Relaxed structures from a DFT study of these cases:
- the reaction In(Me2amd)* + F* + H(Me2amd)(g) → In(Me2amd)2* + HF(g) (Me2amd = N,N'-dimethylacetamidinate) at a top In atom (originally bonded to 3 O and 3 F) on fluorinated bixbyite In2O3(111), with 3.4 F per nm²
- the reaction In(Me2amd)2* + F* → In vacancy + InF(Me2amd)2(g) (Me2amd = N,N'-dimethylacetamidinate) at a top In atom (originally bonded to 3 O and 3 F) on fluorinated bixbyite In2O3(111), with 3.4 F per nm²
- the reaction In* + 3 F* → In vacancy + InF3(g) at a top In atom (originally bonded to 3 O and 3 F) on fluorinated bixbyite In2O3(111), with 3.4 F per nm²
- the reaction In* + 3 F* + 2 H(Me2amd)(g) → In vacancy + InF(Me2amd)2(g) + 2 HF(g) (Me2amd = N,N'-dimethylacetamidinate) at a top In atom (originally bonded to 3 O and 3 F) on fluorinated bixbyite In2O3(111), with 3.4 F per nm²
- a top In atom (originally bonded to 3 O and 3 F) carrying 1 Me2amd (the surface has 1 F fewer; Me2amd = N,N'-dimethylacetamidinate) on fluorinated bixbyite In2O3(111), with 3.4 F per nm²
- a top In atom (originally bonded to 3 O and 3 F) carrying 2 Me2amd (the surface has 2 F fewer; Me2amd = N,N'-dimethylacetamidinate) on fluorinated bixbyite In2O3(111), with 3.4 F per nm²

They can include metastable forms and reference structures, such as a clean host or a free molecule. Learned potentials proposed many of the starting structures, and made any amorphous part.

A slab (C8F10H18In48N4O66), relaxed in r2SCAN+rVV10 with the first 43 atoms held:
154
Lattice="14.3236 0 0 -7.1618 12.4046 0 0 0 27.5" pbc="T T F"
F 4.151 0.143 6.001
F 12.12 3.526 6
F 5.206 8.733 6
F -0.077 6.39 6.285
F 1.662 9.144 6.285
F -1.592 9.274 6.285
O 3.451 6.006 6.653
O -3.689 6.41 6.653
O 0.23 12.391 6.653
O 8.844 3.03 6.839
O 5.36 3.228 6.839
O 7.274 6.145 6.839
O 10.521 0.148 6.889
O 2.026 3.216 6.889
O 8.93 9.039 6.889
In -1.907 5.341 7.19
In 3.485 8.084 7.189
In -1.586 11.382 7.19
In 3.672 1.929 7.34
In 7.034 1.99 7.258
In 10.812 2.217 7.339
In 9.079 5.097 7.258
In 5.366 5.315 7.258
In 6.993 8.256 7.339
In -0.003 8.269 7.433
In 1.715 5.209 7.535
In -3.512 8.311 7.535
In 1.789 11.287 7.535
In 0.351 2.24 7.654
In -5.401 10.977 7.653
In 5.042 11.591 7.654
O 1.878 0.639 7.798
O 12.827 1.309 7.797
O 6.772 10.455 7.797
O -0.246 4.362 8.107
O 3.502 10.012 8.106
O -3.265 10.432 8.107
O 5.278 0.785 8.201
O 11.001 4.179 8.202
O 5.2 7.438 8.201
O -1.668 7.31 8.318
O 1.661 7.307 8.317
O -0.001 10.191 8.318
O 7.311 2.231 9.32
O 5.42 4.951 9.32
O 8.712 5.196 9.311
O 3.455 2.335 9.546
O 7.434 8.238 9.544
O 10.582 1.83 9.572
O 1.927 4.874 9.715
O -3.916 8.276 9.681
O 1.977 11.642 9.712
O -5.566 11.136 9.838
O 0.279 2.011 9.855
O 5.27 11.665 9.867
In 2.03 0.862 10.193
In 5.404 1.295 10.199
In 10.513 4.022 10.214
In 5.554 7.077 10.207
In 6.891 10.207 10.197
In 12.555 1.332 10.272
In 0.005 4.118 10.345
In 7.144 4.135 10.317
In -3.567 10.325 10.269
In 3.588 10.354 10.328
In 8.894 6.971 10.411
In 8.756 1.199 10.464
In 3.807 4.214 10.467
In 1.788 6.926 10.472
In -2.062 7.388 10.453
In 0.283 10.481 10.464
O -1.593 9.522 10.728
O -0.289 6.232 10.781
O 1.944 9.03 10.795
O -3.277 12.376 10.904
O -1.918 3.363 10.999
O 5.191 9.056 10.952
O 6.846 0.041 11.107
O 10.838 5.918 11.086
O 3.762 6.432 11.137
O 8.853 3.324 11.338
O 6.986 6.021 11.347
O 5.591 3.062 11.35
O 1.619 0.933 12.369
O 9.024 7.468 12.402
O -3.856 10.166 12.409
O 7.154 10.536 12.379
O 9.081 0.794 12.46
O 12.718 0.943 12.538
O 3.306 4.097 12.472
O 0.264 3.908 12.581
O 3.689 10.699 12.598
O 0.359 10.177 12.743
O 1.484 6.986 12.831
O -1.88 7.634 12.768
In -1.763 9.675 12.915
In -0.353 6.043 12.951
In 2.116 9.114 12.981
In -3.64 12.327 13.038
In 5.371 9.391 13.111
In -1.74 3.099 13.21
In 7.262 0.004 13.291
In 3.492 6.063 13.333
In 10.625 6.367 13.269
In 8.762 9.289 13.328
In 8.855 3.017 13.406
In 5.249 3.196 13.422
In 7.264 6.269 13.416
In 0.053 -0.001 13.481
In 10.763 0.246 13.511
In 1.942 2.908 13.489
O -2.054 5.147 13.708
O 3.782 8.143 13.778
O -1.801 11.575 13.754
O 3.775 1.816 13.909
O 7.021 2.123 13.873
O 10.735 2.4 13.894
O 8.934 5.093 13.882
O 5.455 5.25 13.878
O 6.93 8.263 13.938
F -5.277 11.298 14.282
F -4.169 8.156 14.604
F 1.634 11.791 14.631
F 2.293 4.803 14.726
N 0.915 1.817 15.194
N 6.212 11.339 15.231
N -1.065 3.015 15.381
H 7.421 9.624 15.417
N 11.393 0.104 15.577
H 2.442 0.407 15.559
H 11.369 3.796 15.734
C 0.074 2.657 15.888
H 9.553 0.999 15.967
C 7.107 10.467 16.024
C 5.352 12.033 16.032
C 1.958 1.226 16.067
C -1.971 3.828 16.194
H -1.657 4.874 16.24
H 2.739 1.938 16.34
H -6.335 10.977 16.415
C 10.485 0.801 16.485
H 10.901 1.749 16.827
H 6.556 10.015 16.851
H 1.508 0.826 16.979
C 0.517 3.18 17.232
H 1.586 3.374 17.223
H 12.279 3.436 17.212
H 10.248 0.176 17.35
H 0.005 4.105 17.475
C 5.684 12.249 17.49
H 6.748 12.149 17.68
H 12.519 0.836 17.797
H 0.316 2.46 18.03
H 5.161 11.527 18.122

A slab (C8F10H18In48N4O66), relaxed in r2SCAN+rVV10 with the first 43 atoms held:
154
Lattice="14.3236 0 0 -7.1618 12.4046 0 0 0 27.5" pbc="T T F"
F 4.151 0.143 6.001
F 12.12 3.526 6
F 5.206 8.733 6
F -0.077 6.39 6.285
F 1.662 9.144 6.285
F -1.592 9.274 6.285
O 3.451 6.006 6.653
O -3.689 6.41 6.653
O 0.23 12.391 6.653
O 8.844 3.03 6.839
O 5.36 3.228 6.839
O 7.274 6.145 6.839
O 10.521 0.148 6.889
O 2.026 3.216 6.889
O 8.93 9.039 6.889
In -1.907 5.341 7.19
In 3.485 8.084 7.189
In -1.586 11.382 7.19
In 3.672 1.929 7.34
In 7.034 1.99 7.258
In 10.812 2.217 7.339
In 9.079 5.097 7.258
In 5.366 5.315 7.258
In 6.993 8.256 7.339
In -0.003 8.269 7.433
In 1.715 5.209 7.535
In -3.512 8.311 7.535
In 1.789 11.287 7.535
In 0.351 2.24 7.654
In -5.401 10.977 7.653
In 5.042 11.591 7.654
O 1.878 0.639 7.798
O 12.827 1.309 7.797
O 6.772 10.455 7.797
O -0.246 4.362 8.107
O 3.502 10.012 8.106
O -3.265 10.432 8.107
O 5.278 0.785 8.201
O 11.001 4.179 8.202
O 5.2 7.438 8.201
O -1.668 7.31 8.318
O 1.661 7.307 8.317
O -0.001 10.191 8.318
O 7.282 2.257 9.323
O 5.438 4.947 9.316
O 8.727 5.23 9.318
O 10.562 1.837 9.537
O 7.467 8.237 9.541
O 3.451 2.335 9.602
O 1.931 4.865 9.726
O -3.892 8.285 9.71
O 1.95 11.657 9.682
O -5.556 11.123 9.837
O 5.262 11.653 9.834
O 0.305 2.005 9.859
In 2.032 0.826 10.193
In 5.379 1.302 10.217
In 12.55 1.332 10.193
In 10.509 4.046 10.211
In 5.625 7.081 10.175
In 6.89 10.21 10.185
In 7.165 4.154 10.316
In -3.582 10.308 10.331
In 3.557 10.331 10.269
In 8.74 1.213 10.414
In -0.015 4.135 10.353
In 3.814 4.242 10.503
In 1.753 6.915 10.467
In 8.924 6.994 10.473
In -2.039 7.368 10.495
In 0.26 10.492 10.457
O 1.883 9.025 10.722
O -1.611 9.517 10.801
O -1.933 3.354 10.949
O -0.304 6.213 10.858
O 5.192 9.048 10.902
O -3.289 12.351 10.944
O 3.816 6.452 11.04
O 6.841 0.057 11.099
O 10.827 5.932 11.116
O 5.569 3.117 11.345
O 8.87 3.338 11.351
O 7.021 6.031 11.364
O 7.163 10.532 12.348
O 1.595 0.812 12.44
O 9.087 0.845 12.404
O 12.682 0.916 12.374
O 3.568 10.666 12.411
O 0.264 3.83 12.54
O 9.055 7.512 12.479
O 3.255 4.268 12.595
O -3.896 10.194 12.574
O 1.603 6.973 12.695
O 0.396 10.203 12.764
O -1.856 7.602 12.855
In 2.104 9.082 12.915
In 5.357 9.438 13.025
In -1.727 9.644 12.985
In -1.721 3.031 13.143
In -0.289 6.016 13.149
In -3.569 12.282 13.13
In 1.981 2.769 13.238
In 3.662 6.243 13.165
In 7.349 0.003 13.277
In 10.791 0.172 13.346
In -3.66 6.343 13.324
In 8.958 2.977 13.424
In 5.365 3.252 13.418
In 7.341 6.293 13.428
In 8.722 9.306 13.528
In 7.094 12.372 13.461
O 3.881 1.872 13.652
O -2.087 5.005 13.693
O 3.81 8.228 13.784
O -1.67 11.565 13.759
O 7.09 2.126 13.888
O 8.967 5.052 13.886
O 5.5 5.299 13.879
O 6.864 8.256 13.925
O 10.822 2.229 13.965
F 5.262 11.326 14.298
F 1.955 11.92 14.611
F -4.205 8.075 14.726
N -0.569 1.82 15.097
F 0.405 6.04 15.054
N -6.218 11.01 15.131
N 1.454 2.958 15.304
N -4.167 12.1 15.301
H 6.614 9.554 15.481
H 4.92 0.428 15.58
H 12.267 0.413 15.619
H 3.327 3.803 15.618
C 0.243 2.714 15.737
H 1.965 4.929 15.895
C -5.274 11.725 15.851
C 12.673 1.342 15.997
C 2.314 3.898 16.017
C 7.137 10.326 16.033
C 3.989 0.374 16.133
H 11.848 2.048 16.078
H 3.675 1.393 16.379
H 6.401 11.006 16.461
H 0.043 4.522 16.805
H 7.675 9.821 16.838
C -0.244 3.478 16.939
H 13.067 1.124 16.993
H -1.32 3.429 17.053
H 2.366 3.667 17.085
H -2.995 12.224 17.056
C -5.553 12.091 17.287
H 2.024 0.669 17.501
H -6.614 12.098 17.509
H 0.218 3.106 17.858
H -5.076 11.379 17.966

A slab (C8F10H18In48N4O66), relaxed in r2SCAN+rVV10 with the first 43 atoms held:
154
Lattice="14.3236 0 0 -7.1618 12.4046 0 0 0 27.5" pbc="T T F"
F 4.151 0.143 6.001
F 12.12 3.526 6
F 5.206 8.733 6
F -0.077 6.39 6.285
F 1.662 9.144 6.285
F -1.592 9.274 6.285
O 3.451 6.006 6.653
O -3.689 6.41 6.653
O 0.23 12.391 6.653
O 8.844 3.03 6.839
O 5.36 3.228 6.839
O 7.274 6.145 6.839
O 10.521 0.148 6.889
O 2.026 3.216 6.889
O 8.93 9.039 6.889
In -1.907 5.341 7.19
In 3.485 8.084 7.189
In -1.586 11.382 7.19
In 3.672 1.929 7.34
In 7.034 1.99 7.258
In 10.812 2.217 7.339
In 9.079 5.097 7.258
In 5.366 5.315 7.258
In 6.993 8.256 7.339
In -0.003 8.269 7.433
In 1.715 5.209 7.535
In -3.512 8.311 7.535
In 1.789 11.287 7.535
In 0.351 2.24 7.654
In -5.401 10.977 7.653
In 5.042 11.591 7.654
O 1.878 0.639 7.798
O 12.827 1.309 7.797
O 6.772 10.455 7.797
O -0.246 4.362 8.107
O 3.502 10.012 8.106
O -3.265 10.432 8.107
O 5.278 0.785 8.201
O 11.001 4.179 8.202
O 5.2 7.438 8.201
O -1.668 7.31 8.318
O 1.661 7.307 8.317
O -0.001 10.191 8.318
O 7.308 2.233 9.319
O 5.414 4.952 9.32
O 8.711 5.197 9.309
O 3.453 2.335 9.547
O 7.432 8.24 9.546
O 10.583 1.83 9.571
O 1.927 4.876 9.714
O -3.914 8.274 9.68
O 1.979 11.64 9.712
O -5.566 11.136 9.837
O 0.279 2.015 9.851
O 5.27 11.664 9.866
In 2.026 0.863 10.197
In 5.403 1.296 10.198
In 10.511 4.021 10.213
In 5.55 7.08 10.209
In 6.891 10.21 10.202
In 12.56 1.331 10.265
In 0.008 4.12 10.344
In 7.137 4.136 10.313
In -3.566 10.323 10.268
In 3.59 10.356 10.334
In 8.893 6.97 10.407
In 8.753 1.199 10.459
In 3.804 4.213 10.472
In 1.789 6.927 10.471
In -2.06 7.387 10.455
In 0.284 10.483 10.465
O -1.589 9.521 10.73
O -0.285 6.234 10.786
O 1.944 9.031 10.8
O -3.277 12.375 10.899
O -1.915 3.364 10.99
O 5.191 9.058 10.96
O 6.845 0.04 11.105
O 10.843 5.913 11.087
O 3.759 6.432 11.142
O 8.847 3.326 11.329
O 6.981 6.02 11.345
O 5.585 3.062 11.351
O 1.613 0.937 12.367
O 9.028 7.459 12.396
O -3.856 10.16 12.403
O 7.157 10.544 12.382
O 9.078 0.789 12.45
O 12.73 0.94 12.532
O 3.296 4.092 12.478
O 0.263 3.91 12.583
O 3.695 10.703 12.609
O 1.487 6.986 12.842
O -1.879 7.636 12.77
O 0.366 10.181 12.758
In -1.761 9.678 12.914
In -0.351 6.046 12.958
In 2.122 9.112 12.984
In -3.64 12.332 13.026
In 5.378 9.393 13.125
In -1.738 3.106 13.188
In 7.267 0.007 13.296
In 3.484 6.059 13.337
In 10.627 6.365 13.269
In 8.755 9.281 13.31
In 8.836 3.022 13.395
In 5.234 3.197 13.424
In 7.259 6.267 13.415
In 10.777 0.273 13.495
In 1.928 2.896 13.501
In -7.117 12.399 13.516
O -2.05 5.149 13.72
O -1.802 11.581 13.748
O 10.725 2.415 13.848
O 3.783 8.142 13.79
O 3.764 1.816 13.924
O 7.009 2.126 13.866
O 8.93 5.092 13.883
O 5.448 5.25 13.882
O 6.935 8.259 13.935
F -5.26 11.328 14.255
F -4.177 8.163 14.6
F 2.275 4.781 14.731
F 1.646 11.853 14.654
N 0.844 1.728 15.173
N 6.189 11.114 15.242
N -1.126 2.952 15.36
N 11.457 0.033 15.539
H 2.553 0.517 15.46
H 8.036 10.103 15.487
H 11.317 3.792 15.626
C -0.032 2.519 15.897
C 1.873 1.111 16.045
H 10.134 1.568 15.968
C 7.11 10.258 16.018
C 5.173 11.589 16.008
C -2.073 3.718 16.174
H 6.687 9.274 16.221
H -1.714 4.731 16.37
C 10.542 0.694 16.47
H 2.483 1.856 16.557
H 9.709 0.05 16.759
H 1.407 0.455 16.786
H 7.401 10.735 16.958
H 12.051 3.215 17.122
C 0.348 2.906 17.304
H 1.34 3.358 17.287
H 11.071 1.041 17.361
C 5.035 11.126 17.44
H 5.279 10.071 17.531
H -0.344 3.625 17.723
H 4.023 11.279 17.798
H 0.399 2.039 17.964
H 5.716 11.672 18.099

A molecule (C8FH18InN4), relaxed in r2SCAN+rVV10:
32
C8FH18InN4
In -0.827 0.199 -0.58
F -2.413 0.58 -1.691
N -1.058 0.625 1.56
C -1.492 0.069 2.815
C -0.567 1.856 1.454
C -0.467 2.766 2.637
N -0.19 2.18 0.228
C 0.31 3.484 -0.129
H -0.687 0.02 3.559
H -2.323 0.631 3.26
H -1.841 -0.949 2.648
H -1.459 2.94 3.058
H -0.022 3.724 2.382
H 0.131 2.296 3.42
H 0.482 3.508 -1.204
H -0.399 4.287 0.102
H 1.263 3.721 0.36
N 0.912 -0.589 -1.66
C 2.099 -0.214 -2.383
C 0.575 -1.858 -1.447
C 1.39 -2.988 -1.989
N -0.526 -2.007 -0.73
C -1.116 -3.291 -0.443
H 3.018 -0.583 -1.911
H 2.091 -0.571 -3.421
H 2.165 0.873 -2.414
H 1.409 -2.943 -3.08
H 1.002 -3.957 -1.685
H 2.425 -2.901 -1.651
H -2.045 -3.133 0.104
H -1.368 -3.853 -1.349
H -0.472 -3.923 0.181
